Relaxed surfaces of DyRhGe (Pnma)

Miller indices refer to the conventional cell with roughly a = 6.9 Å, b = 4.3 Å, c = 7.5 Å. A slab's termination, or an adsorbate's site, needn't be the most stable one. Unless it was free, the lattice is the bulk crystal's, which may come from another functional.

A (101) slab (8 Dy, 8 Ge and 8 Rh atoms), relaxed in RPBE:
24
Lattice="4.3527 0 0 0 10.3532 0 0 0 23.7363" pbc="T T F"
Ge 1.088 7.401 7.682
Dy 1.088 4.347 7.813
Dy 3.265 9.584 7.779
Rh 3.265 2.422 8.426
Ge 1.088 1.241 8.591
Rh 3.265 6.864 8.815
Rh 1.088 9.118 9.641
Ge 3.265 4.437 9.886
Rh 1.088 3.17 10.465
Dy 3.265 1.079 10.87
Dy 1.088 6.291 10.885
Ge 3.265 8.387 10.885
Ge 1.088 1.967 12.852
Dy 3.265 4.062 12.851
Dy 1.088 9.274 12.867
Rh 3.265 7.183 13.271
Ge 1.088 5.916 13.851
Rh 3.265 1.236 14.095
Rh 1.088 3.489 14.921
Ge 3.265 9.112 15.146
Rh 1.088 7.932 15.31
Dy 3.265 6.006 15.923
Dy 1.088 0.769 15.957
Ge 3.265 2.953 16.054

A (101) slab with CO added as an adsorbate (1 C, 16 Dy, 16 Ge, 1 O and 16 Rh atoms), relaxed in RPBE with the first 24 atoms held:
50
Lattice="8.7055 0 0 0 10.3532 0 0 0 23.7363" pbc="T T F"
Ge 1.088 7.401 6.432
Ge 5.441 7.401 6.432
Dy 3.265 9.584 6.529
Dy 7.617 9.584 6.529
Dy 1.088 4.347 6.563
Dy 5.441 4.347 6.563
Rh 3.265 2.422 7.176
Rh 7.617 2.422 7.176
Ge 1.088 1.241 7.341
Ge 5.441 1.241 7.341
Rh 3.265 6.864 7.565
Rh 7.617 6.864 7.565
Rh 1.088 9.118 8.391
Rh 5.441 9.118 8.391
Ge 3.265 4.437 8.636
Ge 7.617 4.437 8.636
Rh 1.088 3.17 9.215
Rh 5.441 3.17 9.215
Dy 3.265 1.079 9.62
Dy 7.617 1.079 9.62
Dy 1.088 6.291 9.635
Dy 5.441 6.291 9.635
Ge 3.265 8.387 9.635
Ge 7.617 8.387 9.635
Ge 1.088 1.954 11.575
Ge 5.441 1.962 11.611
Dy 3.27 4.054 11.599
Dy 7.612 4.054 11.599
Dy 1.088 9.262 11.613
Dy 5.441 9.274 11.582
Rh 3.22 7.174 12.04
Rh 7.662 7.173 12.04
Ge 1.088 5.908 12.645
Ge 5.441 5.909 12.584
Rh 3.252 1.211 12.823
Rh 7.63 1.211 12.822
Rh 1.088 3.462 13.63
Rh 5.441 3.492 13.696
Ge 3.255 9.115 13.783
Ge 7.627 9.114 13.784
Rh 5.441 7.928 14.02
Rh 1.088 7.832 14.377
Dy 1.088 0.728 14.715
Dy 5.441 0.721 14.68
Dy 3.346 5.924 14.701
Dy 7.536 5.924 14.702
Ge 3.252 2.903 14.784
Ge 7.63 2.903 14.784
C 1.087 7.424 16.184
O 1.084 7.256 17.362

A (101) slab with CO added as an adsorbate (1 C, 16 Dy, 16 Ge, 1 O and 16 Rh atoms), relaxed in RPBE with the first 24 atoms held:
50
Lattice="8.7055 0 0 0 10.3532 0 0 0 23.7363" pbc="T T F"
Ge 1.088 7.401 6.432
Ge 5.441 7.401 6.432
Dy 3.265 9.584 6.529
Dy 7.617 9.584 6.529
Dy 1.088 4.347 6.563
Dy 5.441 4.347 6.563
Rh 3.265 2.422 7.176
Rh 7.617 2.422 7.176
Ge 1.088 1.241 7.341
Ge 5.441 1.241 7.341
Rh 3.265 6.864 7.565
Rh 7.617 6.864 7.565
Rh 1.088 9.118 8.391
Rh 5.441 9.118 8.391
Ge 3.265 4.437 8.636
Ge 7.617 4.437 8.636
Rh 1.088 3.17 9.215
Rh 5.441 3.17 9.215
Dy 3.265 1.079 9.62
Dy 7.617 1.079 9.62
Dy 1.088 6.291 9.635
Dy 5.441 6.291 9.635
Ge 3.265 8.387 9.635
Ge 7.617 8.387 9.635
Ge 1.087 1.957 11.57
Ge 5.443 1.965 11.609
Dy 3.275 4.054 11.603
Dy 7.613 4.06 11.6
Dy 1.09 9.268 11.607
Dy 5.444 9.275 11.58
Rh 3.222 7.177 12.048
Rh 7.666 7.17 12.041
Ge 5.443 5.914 12.583
Ge 1.105 5.907 12.655
Rh 3.253 1.205 12.813
Rh 7.627 1.221 12.82
Rh 1.09 3.458 13.624
Rh 5.443 3.493 13.7
Ge 3.258 9.116 13.781
Ge 7.626 9.124 13.781
Rh 5.443 7.931 14.019
Rh 1.088 7.844 14.347
Dy 1.085 0.727 14.711
Dy 5.442 0.722 14.679
Dy 7.546 5.937 14.697
Ge 3.25 2.881 14.781
Ge 7.633 2.91 14.785
Dy 3.405 5.883 14.761
C 1.464 7.184 16.026
O 2.065 6.677 16.946
